Relaxed structures from a DFT study of W on Mo's site at the 1/2⟨111⟩ 71° mixed dislocation in Mo (Im-3m)

They can include metastable forms and reference structures, such as a clean host or a free molecule. Learned potentials proposed many of the starting structures, and made any amorphous part.

The defect in the dipole's cell (Mo608W), relaxed in PBEsol with the first 420 atoms held:
609
Lattice="37.2058 0 -0.4518 1.2365 31.0146 0.4354 0 0 8.1315" pbc="T T T"
Mo 25.064 1.937 -0.149
Mo 32.927 1.933 -0.083
Mo 28.993 4.07 -0.117
Mo 36.82 4.25 -0.085
Mo 21.181 4.267 -0.144
Mo 25.13 6.333 -0.12
Mo 32.86 6.316 -0.112
Mo 17.371 6.608 -0.111
Mo 28.992 8.49 -0.117
Mo 36.648 8.634 -0.127
Mo 21.357 8.67 -0.1
Mo 32.789 10.741 -0.128
Mo 25.204 10.775 -0.101
Mo 21.506 13.174 -0.055
Mo 13.905 9.036 0.001
Mo 17.725 11.089 -0.047
Mo 14.124 13.567 0.037
Mo 17.855 15.637 0.018
Mo 10.41 11.468 0.111
Mo 10.399 15.875 0.106
Mo 6.924 9.01 0.228
Mo 6.688 13.537 0.182
Mo 22.271 30.952 0.219
Mo 3.434 6.584 0.337
Mo 3.089 11.046 0.273
Mo 3.693 2.279 0.429
Mo 7.634 4.643 0.438
Mo 38.205 30.953 0.424
Mo 7.77 0.3 0.521
Mo 15.705 0.194 0.643
Mo 11.747 2.535 0.604
Mo 19.779 2.158 0.719
Mo 15.888 4.507 0.737
Mo 11.963 6.821 0.708
Mo 27.685 1.873 0.775
Mo 35.569 2.031 0.842
Mo 31.592 4.093 0.797
Mo 23.794 4.17 0.767
Mo 27.705 6.286 0.785
Mo 35.445 6.386 0.794
Mo 19.969 6.503 0.786
Mo 31.546 8.502 0.784
Mo 23.896 8.584 0.795
Mo 16.336 8.886 0.841
Mo 27.727 10.72 0.792
Mo 35.31 10.815 0.764
Mo 20.198 10.967 0.831
Mo 23.987 13.062 0.827
Mo 16.582 13.432 0.902
Mo 20.321 15.509 0.894
Mo 5.072 28.987 0.946
Mo 9.275 9.206 1.041
Mo 12.848 11.391 0.952
Mo 9.16 13.642 1.036
Mo 12.898 15.846 0.98
Mo 16.654 17.957 0.961
Mo 9.136 18.08 1.014
Mo 20.443 20.052 0.958
Mo 5.331 20.204 1.024
Mo 12.914 20.298 0.997
Mo 16.745 22.435 0.993
Mo 9.094 22.517 1.004
Mo 20.672 24.516 1.003
Mo 5.196 24.632 0.994
Mo 12.935 24.733 1.003
Mo 16.847 26.849 1.021
Mo 9.049 26.926 0.991
Mo 12.955 29.146 1.013
Mo 5.542 11.198 1.137
Mo 5.418 15.718 1.07
Mo 20.862 28.861 1.069
Mo 24.936 30.825 1.146
Mo 6.079 6.699 1.244
Mo 1.978 8.735 1.219
Mo 1.771 13.242 1.159
Mo 2.253 4.361 1.279
Mo 2.436 0.066 1.365
Mo 6.379 2.417 1.367
Mo 10.411 0.344 1.469
Mo 10.405 4.759 1.465
Mo 18.37 0.067 1.57
Mo 22.428 2.039 1.639
Mo 14.434 2.425 1.569
Mo 30.302 1.872 1.702
Mo 26.396 4.1 1.68
Mo 34.199 4.157 1.712
Mo 18.549 4.379 1.656
Mo 30.28 6.28 1.691
Mo 22.553 6.41 1.687
Mo 14.726 6.717 1.691
Mo 26.442 8.519 1.693
Mo 34.1 8.553 1.686
Mo 18.83 8.77 1.719
Mo 30.258 10.707 1.687
Mo 22.694 10.862 1.719
Mo 15.277 11.234 1.798
Mo 19.039 13.299 1.776
Mo 19.135 17.845 1.843
Mo 11.562 9.219 1.891
Mo 11.65 13.653 1.893
Mo 7.902 15.827 1.942
Mo 15.384 15.757 1.855
Mo 11.649 18.09 1.903
Mo 15.437 20.244 1.889
Mo 7.852 20.278 1.916
Mo 19.283 22.349 1.888
Mo 11.648 22.529 1.905
Mo 7.78 24.703 1.9
Mo 15.511 24.686 1.909
Mo 3.821 26.769 1.873
Mo 19.46 26.752 1.932
Mo 11.648 26.949 1.905
Mo 7.714 29.086 1.871
Mo 15.577 29.082 1.937
Mo 7.973 11.368 1.982
Mo 4.231 13.387 2.03
Mo 0.83 6.478 2.149
Mo 4.482 8.855 2.097
Mo 0.609 10.919 2.105
Mo 1.02 2.149 2.216
Mo 4.919 4.491 2.198
Mo 8.834 6.815 2.218
Mo 5.109 0.192 2.293
Mo 9.07 2.532 2.331
Mo 13.05 0.301 2.416
Mo 17.114 2.289 2.507
Mo 13.177 4.653 2.495
Mo 25.064 1.937 2.562
Mo 32.927 1.933 2.628
Mo 28.993 4.07 2.593
Mo 36.82 4.25 2.625
Mo 21.181 4.267 2.567
Mo 25.13 6.333 2.59
Mo 32.86 6.316 2.599
Mo 17.371 6.608 2.6
Mo 28.992 8.49 2.594
Mo 36.648 8.634 2.584
Mo 21.357 8.67 2.61
Mo 32.789 10.741 2.583
Mo 25.204 10.775 2.61
Mo 13.905 9.036 2.712
Mo 17.725 11.089 2.663
Mo 21.506 13.174 2.656
Mo 14.124 13.567 2.748
Mo 17.855 15.637 2.729
Mo 2.414 28.87 2.735
Mo 10.41 11.467 2.822
Mo 10.399 15.875 2.816
Mo 6.629 18.014 2.839
Mo 14.158 18.044 2.789
Mo 17.947 20.157 2.78
Mo 10.383 20.311 2.812
Mo 6.541 22.465 2.813
Mo 14.199 22.5 2.805
Mo 18.088 24.609 2.811
Mo 10.36 24.739 2.807
Mo 6.441 26.862 2.786
Mo 14.244 26.919 2.819
Mo 10.339 29.147 2.796
Mo 6.924 9.01 2.939
Mo 6.688 13.537 2.893
Mo 18.212 28.98 2.86
Mo 22.271 30.952 2.93
Mo 3.434 6.584 3.047
Mo 3.089 11.046 2.983
Mo 3.693 2.279 3.139
Mo 7.634 4.643 3.148
Mo 38.205 30.953 3.135
Mo 7.77 0.3 3.232
Mo 11.747 2.535 3.315
Mo 15.705 0.194 3.353
Mo 19.779 2.158 3.43
Mo 15.888 4.507 3.448
Mo 11.963 6.821 3.419
Mo 27.685 1.873 3.485
Mo 31.592 4.093 3.508
Mo 23.794 4.17 3.477
Mo 27.705 6.286 3.495
Mo 35.445 6.386 3.505
Mo 19.969 6.503 3.497
Mo 31.546 8.502 3.495
Mo 23.896 8.584 3.505
Mo 27.727 10.72 3.502
Mo 35.31 10.815 3.475
Mo 20.198 10.967 3.542
Mo 23.987 13.062 3.537
Mo 35.569 2.031 3.553
Mo 16.336 8.886 3.552
Mo 16.582 13.432 3.612
Mo 20.321 15.509 3.605
Mo 12.848 11.391 3.662
Mo 9.16 13.642 3.746
Mo 12.898 15.846 3.691
Mo 16.654 17.957 3.672
Mo 9.136 18.08 3.725
Mo 20.443 20.052 3.668
Mo 5.331 20.204 3.735
Mo 12.914 20.298 3.707
Mo 16.745 22.435 3.704
Mo 9.094 22.517 3.714
Mo 20.672 24.516 3.713
Mo 5.196 24.632 3.704
Mo 12.935 24.733 3.714
Mo 16.847 26.849 3.732
Mo 9.049 26.926 3.701
Mo 5.072 28.987 3.657
Mo 12.955 29.146 3.724
Mo 9.274 9.205 3.752
Mo 5.542 11.198 3.848
Mo 5.418 15.718 3.78
Mo 20.862 28.861 3.78
Mo 1.978 8.735 3.929
Mo 1.771 13.242 3.869
Mo 24.936 30.825 3.857
Mo 2.253 4.361 3.99
Mo 6.079 6.699 3.954
Mo 2.436 0.066 4.075
Mo 6.379 2.417 4.078
Mo 10.411 0.344 4.179
Mo 10.405 4.759 4.176
Mo 18.37 0.067 4.28
Mo 22.428 2.039 4.349
Mo 14.434 2.425 4.279
Mo 30.302 1.872 4.413
Mo 26.396 4.1 4.39
Mo 34.199 4.157 4.423
Mo 18.549 4.379 4.367
Mo 30.28 6.28 4.402
Mo 22.553 6.41 4.398
Mo 14.726 6.717 4.402
Mo 26.442 8.519 4.404
Mo 34.1 8.553 4.396
Mo 18.83 8.77 4.429
Mo 30.258 10.707 4.397
Mo 22.694 10.862 4.429
Mo 15.277 11.234 4.509
Mo 19.039 13.299 4.487
Mo 11.562 9.219 4.602
Mo 11.65 13.653 4.603
Mo 15.384 15.757 4.565
Mo 19.135 17.845 4.553
Mo 11.649 18.09 4.613
Mo 15.437 20.244 4.6
Mo 7.852 20.278 4.627
Mo 19.283 22.349 4.599
Mo 11.648 22.529 4.616
Mo 7.78 24.703 4.61
Mo 15.511 24.686 4.619
Mo 3.821 26.769 4.584
Mo 19.46 26.752 4.642
Mo 11.648 26.949 4.616
Mo 7.714 29.086 4.581
Mo 15.577 29.082 4.647
Mo 7.973 11.368 4.693
Mo 4.231 13.387 4.741
Mo 7.902 15.827 4.653
Mo 4.482 8.855 4.808
Mo 0.609 10.919 4.816
Mo 1.02 2.149 4.926
Mo 4.919 4.491 4.909
Mo 0.83 6.478 4.86
Mo 8.834 6.815 4.928
Mo 5.109 0.192 5.004
Mo 9.07 2.532 5.041
Mo 13.05 0.301 5.126
Mo 17.114 2.289 5.218
Mo 13.177 4.653 5.205
Mo 25.064 1.937 5.272
Mo 32.927 1.933 5.338
Mo 28.993 4.07 5.304
Mo 36.82 4.25 5.336
Mo 21.181 4.267 5.277
Mo 25.13 6.333 5.301
Mo 32.86 6.316 5.309
Mo 17.371 6.608 5.31
Mo 28.992 8.49 5.304
Mo 36.648 8.634 5.294
Mo 21.357 8.67 5.321
Mo 32.788 10.741 5.293
Mo 25.204 10.775 5.32
Mo 13.905 9.036 5.422
Mo 17.725 11.089 5.374
Mo 21.506 13.174 5.366
Mo 17.855 15.637 5.439
Mo 2.414 28.87 5.445
Mo 10.41 11.467 5.532
Mo 14.124 13.567 5.459
Mo 10.399 15.875 5.527
Mo 14.158 18.044 5.5
Mo 17.947 20.157 5.49
Mo 10.383 20.311 5.522
Mo 6.541 22.465 5.524
Mo 14.199 22.5 5.516
Mo 18.088 24.609 5.522
Mo 10.36 24.739 5.518
Mo 6.441 26.862 5.497
Mo 14.244 26.919 5.529
Mo 10.339 29.147 5.507
Mo 6.924 9.01 5.649
Mo 6.688 13.537 5.603
Mo 6.629 18.014 5.55
Mo 18.212 28.98 5.57
Mo 22.271 30.952 5.64
Mo 3.089 11.046 5.694
Mo 3.693 2.279 5.85
Mo 3.434 6.584 5.758
Mo 38.205 30.953 5.845
Mo 7.77 0.3 5.942
Mo 7.634 4.642 5.859
Mo 11.747 2.535 6.025
Mo 15.705 0.194 6.064
Mo 19.779 2.158 6.14
Mo 11.963 6.821 6.129
Mo 27.685 1.873 6.196
Mo 31.592 4.093 6.218
Mo 23.794 4.17 6.188
Mo 15.888 4.507 6.158
Mo 27.705 6.286 6.206
Mo 35.445 6.386 6.215
Mo 19.969 6.503 6.207
Mo 31.546 8.502 6.205
Mo 23.896 8.584 6.216
Mo 27.727 10.72 6.213
Mo 35.31 10.815 6.185
Mo 23.987 13.062 6.248
Mo 35.569 2.031 6.263
Mo 16.336 8.886 6.262
Mo 20.198 10.967 6.252
Mo 16.582 13.432 6.323
Mo 20.321 15.509 6.315
Mo 12.848 11.39 6.373
Mo 12.898 15.846 6.401
Mo 16.654 17.957 6.382
Mo 9.136 18.08 6.435
Mo 20.443 20.052 6.379
Mo 5.331 20.204 6.445
Mo 12.914 20.298 6.418
Mo 16.745 22.435 6.415
Mo 9.094 22.517 6.425
Mo 20.672 24.516 6.424
Mo 5.196 24.632 6.415
Mo 12.935 24.733 6.424
Mo 16.847 26.849 6.442
Mo 9.049 26.926 6.412
Mo 5.072 28.987 6.367
Mo 12.955 29.146 6.434
Mo 9.274 9.206 6.463
Mo 9.16 13.642 6.457
Mo 5.418 15.718 6.491
Mo 20.862 28.861 6.49
Mo 1.978 8.735 6.64
Mo 5.542 11.198 6.558
Mo 1.771 13.242 6.58
Mo 24.936 30.826 6.567
Mo 2.253 4.361 6.7
Mo 6.079 6.699 6.665
Mo 2.436 0.066 6.786
Mo 6.379 2.417 6.789
Mo 10.411 0.344 6.89
Mo 10.405 4.758 6.887
Mo 18.37 0.067 6.991
Mo 14.434 2.425 6.99
Mo 30.302 1.872 7.124
Mo 22.428 2.039 7.06
Mo 26.396 4.1 7.101
Mo 34.199 4.157 7.134
Mo 18.549 4.379 7.078
Mo 30.28 6.28 7.113
Mo 22.553 6.41 7.109
Mo 14.726 6.717 7.113
Mo 26.442 8.519 7.115
Mo 34.1 8.553 7.107
Mo 18.83 8.77 7.14
Mo 30.258 10.707 7.108
Mo 22.694 10.862 7.14
Mo 15.277 11.234 7.22
Mo 19.039 13.299 7.198
Mo 11.562 9.219 7.313
Mo 11.65 13.653 7.314
Mo 15.384 15.757 7.276
Mo 19.135 17.845 7.264
Mo 11.649 18.09 7.324
Mo 15.437 20.244 7.311
Mo 7.852 20.278 7.338
Mo 19.283 22.349 7.31
Mo 11.648 22.529 7.327
Mo 7.78 24.703 7.321
Mo 15.511 24.686 7.33
Mo 3.821 26.769 7.295
Mo 11.648 26.949 7.327
Mo 7.714 29.086 7.292
Mo 7.973 11.368 7.404
Mo 7.902 15.827 7.364
Mo 19.46 26.752 7.353
Mo 15.577 29.082 7.358
Mo 4.482 8.855 7.519
Mo 0.609 10.919 7.527
Mo 4.231 13.387 7.452
Mo 1.02 2.149 7.637
Mo 4.919 4.491 7.62
Mo 0.83 6.478 7.571
Mo 8.834 6.815 7.639
Mo 5.109 0.192 7.715
Mo 13.05 0.301 7.837
Mo 9.07 2.532 7.752
Mo 17.114 2.289 7.929
Mo 13.177 4.653 7.916
Mo 14.158 18.044 8.211
Mo 17.947 20.157 8.201
Mo 10.383 20.311 8.233
Mo 6.541 22.465 8.235
Mo 14.199 22.5 8.227
Mo 18.088 24.609 8.233
Mo 10.36 24.739 8.229
Mo 6.441 26.862 8.208
Mo 14.244 26.919 8.24
Mo 2.414 28.87 8.156
Mo 10.339 29.147 8.218
Mo 6.629 18.014 8.261
Mo 18.212 28.98 8.281
Mo 36.503 13.11 -0.17
Mo 32.739 15.192 -0.154
Mo 28.992 12.928 -0.114
Mo 25.257 15.261 -0.067
Mo 21.602 17.719 0.012
Mo 25.361 19.783 -0.011
Mo 21.809 22.249 0.07
Mo 25.916 24.301 0.097
Mo 22.092 26.64 0.132
Mo 2.95 15.581 0.201
Mo 26.207 28.594 0.22
Mo 30.236 26.265 0.324
Mo 30.23 30.675 0.32
Mo 34.262 28.602 0.422
Mo 34.566 24.323 0.545
Mo 35.222 15.301 0.719
Mo 35.102 19.818 0.653
Mo 31.505 12.938 0.774
Mo 27.742 15.172 0.808
Mo 31.481 17.376 0.753
Mo 27.789 19.626 0.836
W 31.368 21.818 0.75
Mo 24.059 17.585 0.887
Mo 24.303 22.132 0.947
Mo 1.458 22.284 1.022
Mo 1.183 26.657 0.961
Mo 1.665 17.776 1.083
Mo 28.683 24.2 1.082
Mo 24.754 26.511 1.051
Mo 28.894 28.484 1.185
Mo 32.872 30.719 1.268
Mo 33.009 26.378 1.352
Mo 36.949 28.74 1.36
Mo 37.553 19.972 1.517
Mo 37.209 24.435 1.453
Mo 37.691 15.437 1.589
Mo 33.953 17.481 1.608
Mo 33.732 22.007 1.567
Mo 26.483 12.974 1.71
Mo 34.012 13.005 1.66
Mo 30.241 15.144 1.683
Mo 30.228 19.55 1.676
Mo 22.786 15.381 1.77
Mo 26.517 17.451 1.751
Mo 22.915 19.929 1.835
Mo 26.734 21.982 1.786
Mo 3.994 22.384 1.916
Mo 23.27 24.411 1.899
Mo 4.138 17.908 1.959
Mo 27.465 26.366 2.005
Mo 23.527 28.73 1.992
Mo 27.591 30.717 2.083
Mo 31.572 28.488 2.169
Mo 35.532 30.827 2.206
Mo 31.806 24.205 2.282
Mo 35.723 26.528 2.302
Mo 36.165 22.162 2.406
Mo 36.503 13.111 2.54
Mo 36.411 17.631 2.47
Mo 32.668 19.651 2.518
Mo 28.992 12.928 2.596
Mo 32.738 15.192 2.557
Mo 25.257 15.261 2.644
Mo 28.991 17.365 2.606
Mo 29.08 21.802 2.605
Mo 21.602 17.72 2.723
Mo 25.363 19.784 2.7
Mo 2.827 20.099 2.847
Mo 21.81 22.249 2.78
Mo 25.916 24.301 2.807
Mo 2.605 24.541 2.802
Mo 22.092 26.64 2.843
Mo 2.95 15.581 2.911
Mo 26.207 28.594 2.93
Mo 30.236 26.262 3.035
Mo 30.23 30.675 3.031
Mo 34.262 28.602 3.133
Mo 34.563 24.32 3.257
Mo 35.222 15.301 3.43
Mo 35.1 19.819 3.364
Mo 31.505 12.939 3.485
Mo 27.742 15.172 3.518
Mo 31.481 17.376 3.464
Mo 27.792 19.628 3.546
Mo 31.369 21.812 3.46
Mo 24.059 17.585 3.597
Mo 24.303 22.132 3.656
Mo 1.459 22.284 3.734
Mo 1.183 26.657 3.672
Mo 1.665 17.776 3.793
Mo 28.68 24.199 3.792
Mo 24.753 26.511 3.761
Mo 28.894 28.484 3.896
Mo 32.872 30.719 3.978
Mo 33.008 26.377 4.062
Mo 36.949 28.74 4.071
Mo 37.553 19.972 4.228
Mo 37.207 24.435 4.164
Mo 37.691 15.437 4.299
Mo 33.953 17.482 4.318
Mo 33.719 22.008 4.276
Mo 26.483 12.974 4.42
Mo 34.012 13.004 4.37
Mo 30.241 15.144 4.393
Mo 30.23 19.551 4.388
Mo 22.786 15.381 4.48
Mo 26.517 17.451 4.461
Mo 22.915 19.929 4.546
Mo 26.734 21.981 4.495
Mo 3.994 22.384 4.626
Mo 23.27 24.411 4.609
Mo 4.138 17.908 4.67
Mo 27.464 26.366 4.715
Mo 23.527 28.73 4.702
Mo 27.591 30.717 4.794
Mo 31.571 28.488 4.879
Mo 35.532 30.827 4.917
Mo 31.808 24.204 4.993
Mo 35.723 26.528 5.012
Mo 36.16 22.163 5.116
Mo 36.411 17.631 5.181
Mo 32.668 19.65 5.229
Mo 28.991 12.928 5.307
Mo 36.503 13.11 5.251
Mo 32.738 15.193 5.267
Mo 28.991 17.365 5.317
Mo 29.075 21.799 5.315
Mo 25.257 15.261 5.354
Mo 21.602 17.72 5.433
Mo 25.362 19.783 5.41
Mo 21.809 22.249 5.491
Mo 25.915 24.301 5.518
Mo 2.606 24.541 5.513
Mo 2.95 15.581 5.622
Mo 2.827 20.099 5.557
Mo 22.092 26.64 5.553
Mo 26.207 28.593 5.641
Mo 30.237 26.261 5.745
Mo 30.23 30.675 5.741
Mo 34.263 28.602 5.843
Mo 34.561 24.32 5.968
Mo 35.222 15.3 6.14
Mo 35.099 19.82 6.074
Mo 31.504 12.939 6.195
Mo 27.742 15.172 6.229
Mo 31.481 17.376 6.174
Mo 31.363 21.814 6.169
Mo 24.059 17.585 6.307
Mo 27.791 19.625 6.256
Mo 24.3 22.132 6.366
Mo 1.458 22.284 6.444
Mo 1.183 26.657 6.383
Mo 1.665 17.776 6.504
Mo 28.679 24.199 6.502
Mo 24.753 26.511 6.472
Mo 28.894 28.484 6.606
Mo 32.872 30.719 6.689
Mo 33.009 26.379 6.771
Mo 36.949 28.74 6.781
Mo 37.552 19.972 6.938
Mo 37.208 24.435 6.874
Mo 37.691 15.437 7.01
Mo 33.953 17.482 7.028
Mo 33.716 22.008 6.984
Mo 26.483 12.975 7.131
Mo 34.012 13.005 7.081
Mo 30.241 15.144 7.104
Mo 30.231 19.553 7.098
Mo 22.786 15.381 7.191
Mo 26.517 17.451 7.171
Mo 26.724 21.978 7.202
Mo 22.915 19.929 7.256
Mo 3.994 22.384 7.337
Mo 23.269 24.411 7.32
Mo 4.138 17.908 7.38
Mo 27.464 26.365 7.426
Mo 23.527 28.73 7.413
Mo 27.591 30.717 7.504
Mo 31.572 28.488 7.59
Mo 35.532 30.827 7.627
Mo 31.808 24.205 7.706
Mo 35.723 26.528 7.723
Mo 36.161 22.163 7.824
Mo 36.411 17.631 7.891
Mo 32.671 19.648 7.94
Mo 28.991 17.365 8.027
Mo 29.058 21.798 8.02
Mo 2.605 24.541 8.223
Mo 2.827 20.1 8.267
